Relaxed structures from a DFT study of these cases:
- isopropoxodimethylaluminium adsorbed on a full inhibitor layer of bis(dimethylamino)dimethylsilane (bound by SiMe2(NMe2)2 + H* → SiC4H12N* + C2H7N; 2.1 per nm²) on amorphous SiO2 with 4.1 OH per nm²
- the reaction O-H* + AlMe2(OiPr) → O-AlMe2* + iPrOH (AlMe2(OiPr) = isopropoxodimethylaluminium) at a full inhibitor layer of bis(dimethylamino)dimethylsilane (bound by SiMe2(NMe2)2 + H* → SiC4H12N* + C2H7N; 2.1 per nm²) on amorphous SiO2 with 4.1 OH per nm²
- the reaction O-H* + AlMe2(OiPr) → O-AlMe(OiPr)* + CH4 (AlMe2(OiPr) = isopropoxodimethylaluminium) at a full inhibitor layer of bis(dimethylamino)dimethylsilane (bound by SiMe2(NMe2)2 + H* → SiC4H12N* + C2H7N; 2.1 per nm²) on amorphous SiO2 with 4.1 OH per nm²
- the reaction O-[C4H12NSi]* + AlMe2(OiPr) → O-AlMe(OiPr)* + [C4H12NSi]Me (AlMe2(OiPr) = isopropoxodimethylaluminium) at a full inhibitor layer of bis(dimethylamino)dimethylsilane (bound by SiMe2(NMe2)2 + H* → SiC4H12N* + C2H7N; 2.1 per nm²) on amorphous SiO2 with 4.1 OH per nm²
- isopropoxodimethylaluminium adsorbed on a full inhibitor layer of bis(dimethylamino)dimethylsilane (bound by SiMe2(NMe2)2 + H* → SiC4H12N* + C2H7N; 2.1 per nm²), less one molecule per cell, on amorphous SiO2 with 4.1 OH per nm²
- the reaction O-H* + AlMe2(OiPr) → O-AlMe2* + iPrOH (AlMe2(OiPr) = isopropoxodimethylaluminium) at a full inhibitor layer of bis(dimethylamino)dimethylsilane (bound by SiMe2(NMe2)2 + H* → SiC4H12N* + C2H7N; 2.1 per nm²), less one molecule per cell, on amorphous SiO2 with 4.1 OH per nm²
- the reaction O-H* + AlMe2(OiPr) → O-AlMe(OiPr)* + CH4 (AlMe2(OiPr) = isopropoxodimethylaluminium) at a full inhibitor layer of bis(dimethylamino)dimethylsilane (bound by SiMe2(NMe2)2 + H* → SiC4H12N* + C2H7N; 2.1 per nm²), less one molecule per cell, on amorphous SiO2 with 4.1 OH per nm²
- the reaction O-[C4H12NSi]* + AlMe2(OiPr) → O-AlMe(OiPr)* + [C4H12NSi]Me (AlMe2(OiPr) = isopropoxodimethylaluminium) at a full inhibitor layer of bis(dimethylamino)dimethylsilane (bound by SiMe2(NMe2)2 + H* → SiC4H12N* + C2H7N; 2.1 per nm²), less one molecule per cell, on amorphous SiO2 with 4.1 OH per nm²

They can include metastable forms and reference structures, such as a clean host or a free molecule. Learned potentials proposed many of the starting structures, and made any amorphous part.

A slab (C8H34N2O60Si31), relaxed in r2SCAN+rVV10 with the first 34 atoms held:
135
Lattice="12.0481 0 0 -0.1842 12.0409 0 0 0 27.5" pbc="T T F"
H 6.495 8.504 6
H 1.397 2.37 6.221
H 5.891 4.253 6.189
H 11.44 11.547 6.235
O 0.269 11.591 6.618
O 0.771 2.226 6.933
O 8.161 3.645 7.092
H 10.633 4.226 7.212
Si 6.606 3.958 7.436
Si 6.571 8.685 7.449
Si 0.771 0.764 7.654
O 7.192 10.182 7.743
H 2.94 4.14 7.884
Si 9.444 3.98 8.027
O 5.941 2.668 8.148
O 7.549 7.546 8.092
O 5.076 8.57 8.086
O 2.237 0.405 8.21
O 6.488 5.182 8.481
O 9.145 0.083 8.704
O 11.695 0.874 8.784
O 9.067 5.368 8.81
O 3.884 10.753 8.875
O 9.703 2.679 8.951
Si 7.654 6.183 8.968
Si 7.948 10.878 9
Si 3.326 0.06 9.347
Si 10.2 1.178 9.301
Si 4.285 9.267 9.312
O 8.806 9.659 9.647
O 2.968 8.441 9.835
O 6.863 11.426 10.101
O 5.329 9.28 10.562
O 2.308 11.819 10.685
Si 3.011 4.292 9.328
O 3.019 5.888 9.458
O 4.47 1.163 9.658
Si 5.36 2.514 9.662
O 4.376 3.742 9.99
O 1.797 3.591 10.145
O 7.31 6.457 10.52
Si 2.858 7.02 10.564
O 6.53 2.626 10.785
O 10.348 1.092 10.901
Si 9.176 9.48 11.226
O 1.407 6.802 11.256
O 11.72 3.279 11.547
O 10.653 10.014 11.524
O 4.133 7.032 11.579
O 9.034 3.173 11.746
Si 1.287 3.307 11.658
O 8.998 7.967 11.747
Si 7.085 11.503 11.708
Si 10.443 2.361 11.916
Si 4.974 8.397 11.919
O 7.951 0.871 12.039
Si 7.599 2.444 11.989
Si 7.667 7.066 11.965
Si 1.994 0.279 12.136
O 8.14 10.355 12.108
O 1.944 1.916 12.214
O 0.312 11.798 12.357
O 6.403 7.939 12.524
O 1.685 4.581 12.624
Si 1.161 6.127 12.708
O 5.832 11.36 12.721
Si 11.402 10.603 12.829
O 3.998 9.248 12.88
O 7.977 5.916 13.039
O 11.685 6.165 13.275
O 2.728 11.598 13.264
O 10.739 1.822 13.399
O 0.214 9.344 13.376
O 7.064 2.804 13.475
H 5.033 5.561 13.655
O 1.926 7.164 13.716
O 10.357 11.248 13.907
Si 3.364 10.274 13.967
Si 1.136 8.455 14.365
H 7.966 10.418 14.418
Si 5.928 11.353 14.38
Si 10.28 0.722 14.499
O 9.28 4.137 14.498
Si 8.565 5.6 14.511
H 4.808 4.065 14.553
C 4.728 5.152 14.621
O 8.715 1.013 14.773
Si 7.365 1.919 14.835
H 3.679 5.422 14.761
Si 11.296 6.454 14.848
O 6.178 0.821 14.926
H 1.024 2.538 14.939
H 10.148 4.081 14.918
O 9.703 6.703 14.925
O 2.281 9.467 14.887
O 7.125 10.396 14.885
O 4.543 10.748 14.945
H 2.355 3.685 15.1
H 5.96 8.195 15.166
O 0.092 7.742 15.402
O 7.388 5.578 15.603
C 1.625 3.099 15.659
O 11.653 5.121 15.688
O 11.159 0.86 15.835
Si 5.772 5.879 15.968
H 7.455 3.755 16.103
C 5.59 7.714 16.073
O 7.277 2.806 16.171
H 4.539 7.987 16.196
H 11.148 1.721 16.323
H 2.175 2.371 16.259
Si 0.527 4.177 16.684
H 4.204 3.597 16.757
H 6.145 8.154 16.903
H 9.766 4.444 17.258
H 2.247 5.821 17.368
N 11.409 3.134 17.473
N 5.442 5.131 17.471
C 4.751 3.871 17.656
H 5.446 3.054 17.885
C 1.42 5.301 17.86
C 10.159 3.716 17.967
H 0.852 1.777 18.107
H 9.407 2.933 18.091
H 0.741 6.058 18.261
C 11.975 2.223 18.474
H 4.033 3.951 18.482
H 6.72 6.463 18.481
C 6.2 5.518 18.645
H 11.274 1.408 18.672
H 1.841 4.747 18.7
H 10.297 4.219 18.934
H 6.953 4.759 18.906
H 0.133 2.735 19.423
H 5.542 5.643 19.514

A slab (AlC13H47N2O61Si31), relaxed in r2SCAN+rVV10 with the first 34 atoms held:
155
Lattice="12.0481 0 0 -0.1842 12.0409 0 0 0 27.5" pbc="T T F"
H 6.495 8.504 6
H 1.397 2.37 6.221
H 5.891 4.253 6.189
H 11.44 11.547 6.235
O 0.269 11.591 6.618
O 0.771 2.226 6.933
O 8.161 3.645 7.092
H 10.633 4.226 7.212
Si 6.606 3.958 7.436
Si 6.571 8.685 7.449
Si 0.771 0.764 7.654
O 7.192 10.182 7.743
H 2.94 4.14 7.884
Si 9.444 3.98 8.027
O 5.941 2.668 8.148
O 7.549 7.546 8.092
O 5.076 8.57 8.086
O 2.237 0.405 8.21
O 6.488 5.182 8.481
O 9.145 0.083 8.704
O 11.695 0.874 8.784
O 9.067 5.368 8.81
O 3.884 10.753 8.875
O 9.703 2.679 8.951
Si 7.654 6.183 8.968
Si 7.948 10.878 9
Si 3.326 0.06 9.347
Si 10.2 1.178 9.301
Si 4.285 9.267 9.312
O 8.806 9.659 9.647
O 2.968 8.441 9.835
O 6.863 11.426 10.101
O 5.329 9.28 10.562
O 2.308 11.819 10.685
Si 3.022 4.301 9.333
O 3.031 5.897 9.467
O 4.476 1.162 9.664
Si 5.373 2.512 9.67
O 4.389 3.742 9.993
O 1.807 3.623 10.166
O 7.31 6.464 10.52
Si 2.852 7.024 10.578
O 6.556 2.628 10.796
O 10.339 1.073 10.901
Si 9.192 9.474 11.214
O 1.412 6.798 11.286
O 10.676 10.022 11.44
O 11.742 3.236 11.556
O 4.131 7.037 11.591
Si 1.307 3.328 11.681
O 9.012 7.963 11.738
Si 7.099 11.477 11.709
Si 10.493 2.297 11.949
O 9.076 3.145 11.863
Si 4.968 8.404 11.918
O 7.97 0.844 12.027
Si 7.612 2.408 12.012
Si 7.664 7.087 11.964
Si 2.003 0.318 12.123
O 8.158 10.339 12.103
O 2.002 1.949 12.215
O 0.301 11.882 12.297
O 6.402 7.97 12.519
O 1.664 4.594 12.662
Si 11.433 10.634 12.726
O 5.856 11.336 12.737
Si 1.141 6.14 12.75
O 3.966 9.259 12.862
O 7.951 5.949 13.052
O 0.358 9.418 13.178
O 11.663 6.203 13.303
O 2.724 11.635 13.263
O 10.777 1.785 13.437
O 7.1 2.739 13.51
H 9.343 3.866 13.67
H 4.901 5.448 13.695
O 1.917 7.195 13.743
O 10.373 11.208 13.818
Si 3.36 10.302 13.938
Si 1.121 8.522 14.283
Si 5.955 11.303 14.396
Si 10.351 0.656 14.532
Si 8.526 5.69 14.549
H 4.981 3.915 14.556
O 9.283 4.251 14.553
H 8.009 10.394 14.609
C 4.73 4.971 14.664
O 8.772 0.955 14.793
Si 7.417 1.853 14.875
H 3.661 5.05 14.877
Si 11.253 6.575 14.866
O 9.654 6.808 14.927
O 2.242 9.545 14.886
O 7.101 10.299 14.912
O 4.541 10.731 14.932
O 6.228 0.759 14.969
H 5.781 8.129 15.111
O -0.028 7.978 15.278
O 7.358 5.667 15.643
O 11.227 0.712 15.848
O 11.803 5.431 15.826
Si 5.719 5.825 15.98
C 5.377 7.646 16.002
H 4.298 7.818 16.027
H 10.177 9.563 16.145
O 7.296 2.754 16.196
H 7.618 3.662 16.16
H 1.333 10.6 16.327
H 3.555 0.232 16.462
H 1.84 3.596 16.686
H 4.35 3.451 16.802
H 5.82 8.158 16.858
H 0.332 2.735 16.983
C 10.075 10.104 17.089
O 0.983 11.058 17.111
H 2.396 1.368 17.187
H 9.018 10.382 17.18
H 3.438 9.858 17.308
Al 11.209 11.696 17.255
C 3.061 0.531 17.388
C 0.987 3.521 17.366
Si 0.132 5.157 17.423
H 2.19 6.494 17.424
H 10.122 3.317 17.506
N 5.407 5.123 17.505
H 8.878 4.573 17.634
C 4.761 3.847 17.73
H 0.812 7.507 17.857
H 10.272 9.379 17.886
C 1.26 6.522 18
C 2.114 11.417 17.994
H 3.836 0.864 18.08
H 5.466 3.103 18.12
C 9.746 4.124 18.137
C 2.959 10.187 18.232
H 1.358 3.221 18.347
H 3.938 3.952 18.45
N 10.77 5.122 18.389
H 6.517 6.604 18.504
H 9.459 6.787 18.521
H 2.364 9.368 18.637
C 6.006 5.662 18.71
H 3.748 10.426 18.946
H 1.614 11.726 18.911
C 11.394 0.597 18.974
H 10.426 1.095 19.103
H 0.104 1.373 19.101
H 9.388 3.681 19.075
H 6.746 4.969 19.134
C 10.243 6.271 19.097
H 1.522 6.41 19.054
H 11.032 6.992 19.313
H 5.247 5.849 19.48
H 11.307 11.945 19.817
H 9.801 5.961 20.051

A slab (AlC10H39N2O60Si31), relaxed in r2SCAN+rVV10 with the first 34 atoms held:
143
Lattice="12.0481 0 0 -0.1842 12.0409 0 0 0 27.5" pbc="T T F"
H 6.495 8.504 6
H 1.397 2.37 6.221
H 5.891 4.253 6.189
H 11.44 11.547 6.235
O 0.269 11.591 6.618
O 0.771 2.226 6.933
O 8.161 3.645 7.092
H 10.633 4.226 7.212
Si 6.606 3.958 7.436
Si 6.571 8.685 7.449
Si 0.771 0.764 7.654
O 7.192 10.182 7.743
H 2.94 4.14 7.884
Si 9.444 3.98 8.027
O 5.941 2.668 8.148
O 7.549 7.546 8.092
O 5.076 8.57 8.086
O 2.237 0.405 8.21
O 6.488 5.182 8.481
O 9.145 0.083 8.704
O 11.695 0.874 8.784
O 9.067 5.368 8.81
O 3.884 10.753 8.875
O 9.703 2.679 8.951
Si 7.654 6.183 8.968
Si 7.948 10.878 9
Si 3.326 0.06 9.347
Si 10.2 1.178 9.301
Si 4.285 9.267 9.312
O 8.806 9.659 9.647
O 2.968 8.441 9.835
O 6.863 11.426 10.101
O 5.329 9.28 10.562
O 2.308 11.819 10.685
Si 3.018 4.3 9.335
O 3.016 5.895 9.478
O 4.476 1.164 9.664
Si 5.369 2.515 9.667
O 4.388 3.746 9.991
O 1.809 3.606 10.166
O 7.312 6.462 10.521
Si 2.85 7.028 10.587
O 6.557 2.64 10.786
O 10.342 1.066 10.898
Si 9.194 9.475 11.215
O 1.412 6.806 11.301
O 10.682 10.006 11.455
O 11.742 3.236 11.556
O 4.132 7.044 11.594
Si 1.309 3.316 11.683
O 9.008 7.966 11.74
Si 7.096 11.486 11.707
Si 10.498 2.292 11.941
O 9.082 3.145 11.858
Si 4.968 8.412 11.925
O 7.972 0.855 12.009
Si 7.61 2.417 12
Si 7.661 7.089 11.964
Si 2.008 0.297 12.135
O 8.162 10.35 12.106
O 1.988 1.932 12.223
O 0.31 11.843 12.314
O 6.406 7.975 12.519
O 1.666 4.587 12.658
Si 11.448 10.595 12.749
O 5.859 11.359 12.739
Si 1.143 6.135 12.76
O 3.991 9.269 12.879
O 7.943 5.954 13.056
O 0.34 9.371 13.225
O 11.666 6.188 13.32
O 2.731 11.617 13.268
O 10.788 1.757 13.421
O 7.091 2.756 13.495
H 9.341 3.888 13.56
H 5.058 5.529 13.637
O 1.919 7.162 13.774
O 10.38 11.177 13.836
Si 3.363 10.292 13.972
Si 1.138 8.5 14.335
H 7.94 10.31 14.373
Si 5.945 11.327 14.401
Si 10.311 0.631 14.49
H 4.922 3.987 14.471
O 9.352 4.246 14.459
Si 8.557 5.662 14.531
C 4.778 5.062 14.585
O 8.739 0.935 14.722
H 3.713 5.253 14.735
Si 7.413 1.864 14.854
Si 11.259 6.55 14.888
O 9.658 6.795 14.936
O 2.277 9.5 14.894
O 7.129 10.345 14.89
O 6.213 0.788 14.972
O 4.546 10.749 14.951
H 5.876 8.111 15.175
H 2.072 3.616 15.254
O -0.003 7.927 15.333
H 0.675 2.589 15.584
O 7.406 5.556 15.645
O 11.133 0.733 15.844
O 11.724 5.377 15.852
C 1.427 3.231 16.049
Si 5.766 5.795 15.973
H 7.552 3.718 16.102
C 5.535 7.627 16.092
O 7.419 2.762 16.18
H 4.482 7.88 16.236
H 4.398 3.36 16.613
H 2.035 2.604 16.705
H 10.305 3.222 16.753
H 2.477 6.194 16.895
H 6.102 8.082 16.906
Si 0.611 4.615 16.975
N 5.398 5.01 17.444
Al 10.947 0.454 17.534
C 4.791 3.7 17.569
H 8.843 10.817 17.626
C 1.814 5.837 17.688
H 8.408 0.409 17.756
C 10.356 3.411 17.827
H 5.512 2.951 17.918
H 1.376 0.181 18.077
H 9.469 4.003 18.095
H 1.295 6.704 18.104
C 9.036 11.793 18.083
N 11.585 4.059 18.197
H 3.959 3.728 18.285
H 10.221 2.453 18.379
H 2.454 5.413 18.463
C 0.517 0.623 18.591
H 6.41 6.462 18.582
H 0.754 1.68 18.745
C 5.95 5.48 18.699
H 6.715 4.792 19.086
H 8.949 11.672 19.165
H 5.167 5.565 19.464
H 0.436 0.154 19.574
C 11.668 4.361 19.608
H 0.561 4.855 19.843
H 10.848 5.018 19.932
H 11.611 3.443 20.209

A slab (AlC13H47N2O61Si31), relaxed in r2SCAN+rVV10 with the first 34 atoms held:
155
Lattice="12.0481 0 0 -0.1842 12.0409 0 0 0 27.5" pbc="T T F"
H 6.495 8.504 6
H 1.397 2.37 6.221
H 5.891 4.253 6.189
H 11.44 11.547 6.235
O 0.269 11.591 6.618
O 0.771 2.226 6.933
O 8.161 3.645 7.092
H 10.633 4.226 7.212
Si 6.606 3.958 7.436
Si 6.571 8.685 7.449
Si 0.771 0.764 7.654
O 7.192 10.182 7.743
H 2.94 4.14 7.884
Si 9.444 3.98 8.027
O 5.941 2.668 8.148
O 7.549 7.546 8.092
O 5.076 8.57 8.086
O 2.237 0.405 8.21
O 6.488 5.182 8.481
O 9.145 0.083 8.704
O 11.695 0.874 8.784
O 9.067 5.368 8.81
O 3.884 10.753 8.875
O 9.703 2.679 8.951
Si 7.654 6.183 8.968
Si 7.948 10.878 9
Si 3.326 0.06 9.347
Si 10.2 1.178 9.301
Si 4.285 9.267 9.312
O 8.806 9.659 9.647
O 2.968 8.441 9.835
O 6.863 11.426 10.101
O 5.329 9.28 10.562
O 2.308 11.819 10.685
Si 2.999 4.297 9.33
O 2.994 5.891 9.478
O 4.472 1.165 9.662
Si 5.359 2.522 9.667
O 4.367 3.746 9.986
O 1.784 3.593 10.145
O 7.31 6.464 10.516
Si 2.845 7.028 10.583
O 6.52 2.663 10.803
O 10.347 1.096 10.902
Si 9.178 9.48 11.223
O 1.401 6.814 11.297
O 10.662 10.016 11.482
O 11.725 3.274 11.576
O 4.124 7.039 11.595
Si 1.292 3.313 11.665
Si 7.089 11.504 11.705
O 9.043 3.168 11.78
O 8.997 7.972 11.753
Si 10.451 2.349 11.938
Si 4.974 8.402 11.922
O 7.935 0.883 12.004
Si 7.597 2.455 12.001
Si 7.668 7.062 11.966
Si 2.002 0.297 12.129
O 8.158 10.371 12.113
O 1.969 1.931 12.215
O 0.312 11.83 12.312
O 6.407 7.946 12.518
O 1.703 4.583 12.629
Si 1.162 6.121 12.747
O 5.842 11.349 12.724
Si 11.447 10.595 12.765
O 3.986 9.269 12.863
O 7.985 5.894 13.017
O 0.317 9.346 13.231
O 2.723 11.617 13.265
O 10.762 1.773 13.408
O 11.702 6.127 13.353
O 7.084 2.782 13.511
O 1.93 7.159 13.756
O 10.439 11.192 13.9
Si 3.352 10.285 13.957
Si 1.14 8.486 14.325
H 7.912 10.329 14.421
Si 5.912 11.329 14.378
Si 10.276 0.657 14.471
O 9.338 4.201 14.506
Si 8.562 5.632 14.508
O 8.683 0.849 14.636
H 4.591 7.15 14.616
Si 7.404 1.845 14.826
O 6.169 0.795 14.937
H 1.945 3.641 14.935
Si 11.26 6.533 14.89
O 9.669 6.783 14.893
O 2.267 9.494 14.885
O 7.075 10.33 14.897
O 4.523 10.745 14.948
H 4.949 4.081 14.981
H 10.087 4.128 15.11
O 0.02 7.887 15.34
H 5.853 8.177 15.316
C 5.117 7.402 15.54
H 0.694 2.612 15.633
O 7.387 5.708 15.577
O 11.007 0.899 15.888
C 1.502 3.308 15.876
O 11.608 5.335 15.92
C 4.877 4.387 16.029
H 2.486 6.467 16.144
O 7.518 2.649 16.195
H 3.829 4.589 16.232
H 4.381 7.833 16.224
Si 5.918 5.898 16.277
H 2.266 2.754 16.424
H 5.196 3.54 16.637
H 10.392 0.952 16.662
Si 0.842 4.749 16.833
C 1.989 6.195 17.076
H 9.799 10.627 17.137
H 8.034 10.733 17.193
H 1.446 7.076 17.421
H 7.897 7.381 17.512
H 9.642 3.527 17.749
Al 7.923 2.199 17.792
H 2.759 5.965 17.813
C 8.935 10.694 17.805
O 9.225 1.063 17.892
H 0.184 2.183 17.864
H 9.65 5.238 17.912
H 8.071 4.503 17.993
N 6.288 6.107 17.96
C 9.124 4.35 18.26
C 7.166 7.212 18.305
N 0.329 4.217 18.378
H 8.903 9.783 18.408
H 6.615 8.152 18.463
C 0.179 2.824 18.745
H 4.655 5.025 18.708
C 9.053 11.915 18.701
H 11.197 11.902 18.882
C 5.298 5.863 18.986
H 5.957 1.424 19.194
C 6.647 2.272 19.242
H 6.044 3.18 19.194
H 0.291 6.146 19.217
H 4.655 6.738 19.176
H 7.715 6.991 19.231
H 11.278 2.658 19.267
H 9.241 4.245 19.337
H 0.984 2.491 19.417
H 8.186 11.945 19.376
C 0.264 5.101 19.524
C 10.321 11.885 19.534
H 5.785 5.607 19.936
H 11.385 4.945 20.088
H 10.359 10.975 20.136
H 10.555 0.702 20.206
H 7.124 2.243 20.225
H 1.099 4.93 20.219

A slab (AlC12H43N2O61Si31), relaxed in r2SCAN+rVV10 with the first 34 atoms held:
150
Lattice="12.0481 0 0 -0.1842 12.0409 0 0 0 27.5" pbc="T T F"
H 6.495 8.504 6
H 1.397 2.37 6.221
H 5.891 4.253 6.189
H 11.44 11.547 6.235
O 0.269 11.591 6.618
O 0.771 2.226 6.933
O 8.161 3.645 7.092
H 10.633 4.226 7.212
Si 6.606 3.958 7.436
Si 6.571 8.685 7.449
Si 0.771 0.764 7.654
O 7.192 10.182 7.743
H 2.94 4.14 7.884
Si 9.444 3.98 8.027
O 5.941 2.668 8.148
O 7.549 7.546 8.092
O 5.076 8.57 8.086
O 2.237 0.405 8.21
O 6.488 5.182 8.481
O 9.145 0.083 8.704
O 11.695 0.874 8.784
O 9.067 5.368 8.81
O 3.884 10.753 8.875
O 9.703 2.679 8.951
Si 7.654 6.183 8.968
Si 7.948 10.878 9
Si 3.326 0.06 9.347
Si 10.2 1.178 9.301
Si 4.285 9.267 9.312
O 8.806 9.659 9.647
O 2.968 8.441 9.835
O 6.863 11.426 10.101
O 5.329 9.28 10.562
O 2.308 11.819 10.685
Si 3.003 4.3 9.329
O 3.028 5.896 9.461
O 4.474 1.162 9.662
Si 5.359 2.52 9.666
O 4.364 3.74 9.988
O 1.784 3.622 10.16
O 7.308 6.464 10.517
Si 2.865 7.023 10.573
O 6.517 2.666 10.804
O 10.338 1.089 10.902
Si 9.178 9.475 11.221
O 1.421 6.801 11.273
O 10.666 10.005 11.471
O 11.716 3.264 11.564
O 4.134 7.038 11.594
Si 1.281 3.319 11.672
Si 7.09 11.5 11.707
O 9.039 3.165 11.785
O 8.994 7.968 11.758
Si 10.444 2.341 11.936
Si 4.975 8.406 11.924
O 7.926 0.883 12.003
Si 7.591 2.455 12.004
Si 7.661 7.062 11.969
Si 1.996 0.301 12.126
O 8.165 10.371 12.113
O 1.965 1.935 12.213
O 0.303 11.839 12.297
O 6.409 7.958 12.52
O 1.655 4.582 12.657
Si 1.142 6.131 12.721
Si 11.449 10.596 12.748
O 5.85 11.338 12.735
O 3.979 9.27 12.861
O 7.959 5.891 13.024
O 11.648 6.219 13.234
O 0.335 9.361 13.215
O 2.708 11.615 13.267
O 10.76 1.773 13.411
O 7.077 2.78 13.514
O 1.906 7.146 13.756
O 10.434 11.185 13.882
Si 3.344 10.284 13.957
Si 1.135 8.486 14.314
Si 5.91 11.324 14.39
Si 10.267 0.645 14.458
O 9.307 4.183 14.519
Si 8.533 5.614 14.515
H 4.609 6.966 14.529
H 7.903 10.315 14.452
O 8.674 0.839 14.619
Si 7.402 1.839 14.825
Si 11.241 6.555 14.792
O 6.164 0.793 14.942
O 9.648 6.766 14.884
O 2.264 9.484 14.886
O 7.067 10.327 14.93
O 4.514 10.747 14.948
H 10.146 4.147 14.996
H 5.719 8.148 15.248
O -0.013 7.894 15.309
H 4.814 4.008 15.354
C 5.048 7.314 15.467
O 7.36 5.68 15.586
O 11.701 5.287 15.683
O 10.981 0.869 15.888
H 1.983 3.362 16.108
H 4.231 7.703 16.083
O 7.523 2.64 16.201
Si 5.932 5.941 16.349
C 4.875 4.417 16.367
H 0.512 2.496 16.525
H 10.343 0.844 16.643
H 3.859 4.663 16.683
H 2.266 6.427 16.73
C 1.209 3.262 16.874
H 5.259 3.631 17.017
Si 0.392 4.899 17.124
H 7.854 7.699 17.296
H 8.283 10.408 17.301
H 10.049 10.529 17.337
C 1.581 6.254 17.564
H 9.606 3.559 17.718
O 9.096 0.867 17.815
Al 7.992 2.183 17.774
H 1.693 2.902 17.784
H 1.087 7.203 17.775
H 9.495 5.994 17.936
N 6.357 6.385 17.969
C 9.147 10.529 17.955
C 7.144 7.597 18.12
H 6.522 8.507 18.139
H 11.054 2.692 18.287
N 11.201 4.787 18.329
H 2.177 5.976 18.436
H 10.951 6.877 18.427
C 10.45 3.577 18.47
C 10.38 5.962 18.59
H 9.195 9.674 18.633
C 9.052 11.825 18.741
H 4.828 5.308 18.921
H 11.352 0.092 18.983
C 5.391 6.235 19.04
H 4.673 7.07 19.09
H 7.715 7.568 19.057
C 7.059 2.837 19.332
H 7.027 3.93 19.296
H 6.023 2.49 19.358
H 8.159 11.794 19.382
H 9.996 3.499 19.464
C 10.459 0.02 19.61
H 10.028 5.961 19.628
H 5.903 6.19 20.009
H 10.36 0.943 20.184
H 7.528 2.541 20.272
H 10.414 11.235 20.311

A slab (C8H34N2O60Si31), relaxed in r2SCAN+rVV10 with the first 34 atoms held:
135
Lattice="12.0481 0 0 -0.1842 12.0409 0 0 0 27.5" pbc="T T F"
H 6.495 8.504 6
H 1.397 2.37 6.221
H 5.891 4.253 6.189
H 11.44 11.547 6.235
O 0.269 11.591 6.618
O 0.771 2.226 6.933
O 8.161 3.645 7.092
H 10.633 4.226 7.212
Si 6.606 3.958 7.436
Si 6.571 8.685 7.449
Si 0.771 0.764 7.654
O 7.192 10.182 7.743
H 2.94 4.14 7.884
Si 9.444 3.98 8.027
O 5.941 2.668 8.148
O 7.549 7.546 8.092
O 5.076 8.57 8.086
O 2.237 0.405 8.21
O 6.488 5.182 8.481
O 9.145 0.083 8.704
O 11.695 0.874 8.784
O 9.067 5.368 8.81
O 3.884 10.753 8.875
O 9.703 2.679 8.951
Si 7.654 6.183 8.968
Si 7.948 10.878 9
Si 3.326 0.06 9.347
Si 10.2 1.178 9.301
Si 4.285 9.267 9.312
O 8.806 9.659 9.647
O 2.968 8.441 9.835
O 6.863 11.426 10.101
O 5.329 9.28 10.562
O 2.308 11.819 10.685
Si 3.011 4.292 9.328
O 3.015 5.888 9.461
O 4.469 1.163 9.658
Si 5.36 2.514 9.663
O 4.377 3.744 9.99
O 1.798 3.59 10.145
O 7.311 6.455 10.521
Si 2.855 7.021 10.566
O 6.528 2.626 10.788
O 10.348 1.091 10.901
Si 9.176 9.48 11.225
O 1.404 6.806 11.259
O 11.719 3.279 11.543
O 10.654 10.014 11.522
O 4.131 7.034 11.58
O 9.034 3.173 11.745
Si 1.285 3.308 11.657
O 9 7.966 11.746
Si 7.086 11.502 11.708
Si 10.442 2.36 11.915
Si 4.974 8.397 11.918
O 7.954 0.869 12.037
Si 7.6 2.442 11.989
Si 7.67 7.065 11.965
Si 1.994 0.28 12.135
O 8.14 10.354 12.109
O 1.944 1.918 12.215
O 0.312 11.799 12.353
O 6.404 7.939 12.521
O 1.678 4.582 12.623
Si 1.153 6.128 12.709
O 5.835 11.361 12.724
Si 11.405 10.602 12.825
O 3.999 9.25 12.881
O 7.979 5.917 13.041
O 11.677 6.17 13.276
O 2.727 11.599 13.264
O 10.739 1.822 13.398
O 0.22 9.343 13.368
O 7.073 2.797 13.479
H 5.162 5.487 13.52
O 1.922 7.16 13.721
O 10.366 11.245 13.908
Si 3.363 10.275 13.967
H 4.844 4.014 14.419
Si 1.135 8.455 14.365
H 7.968 10.422 14.443
Si 5.928 11.35 14.384
Si 10.29 0.719 14.499
O 9.281 4.137 14.503
C 4.782 5.102 14.469
H 3.731 5.393 14.531
Si 8.559 5.596 14.516
O 8.723 0.999 14.773
Si 7.377 1.911 14.838
O 6.185 0.819 14.931
H 1.055 2.576 14.924
H 10.15 4.084 14.919
Si 11.29 6.458 14.85
O 9.696 6.7 14.934
O 2.28 9.466 14.887
O 7.117 10.385 14.891
O 4.539 10.751 14.946
H 2.385 3.722 15.117
H 5.888 8.143 15.063
O 0.083 7.75 15.4
O 7.372 5.565 15.599
C 1.648 3.127 15.657
O 11.655 5.127 15.691
O 11.172 0.863 15.831
Si 5.73 5.839 15.88
C 5.518 7.673 15.975
H 7.473 3.747 16.107
H 4.463 7.934 16.087
O 7.301 2.797 16.174
H 11.167 1.726 16.316
H 2.193 2.393 16.254
H 4.447 3.357 16.53
Si 0.54 4.192 16.684
H 6.065 8.135 16.797
H 9.779 4.433 17.267
N 5.283 5.1 17.357
H 2.278 5.81 17.378
N 11.433 3.135 17.47
C 4.734 3.765 17.497
H 5.459 3.073 17.941
C 1.427 5.322 17.861
C 10.18 3.705 17.972
H 0.888 1.786 18.093
H 9.434 2.916 18.094
H 3.844 3.784 18.14
H 0.756 6.101 18.229
C 12.008 2.222 18.465
H 6.149 6.632 18.51
C 5.738 5.629 18.628
H 11.315 1.4 18.658
H 1.814 4.777 18.724
H 10.317 4.204 18.941
H 6.516 4.993 19.074
H 4.909 5.688 19.345
H 0.164 2.729 19.417
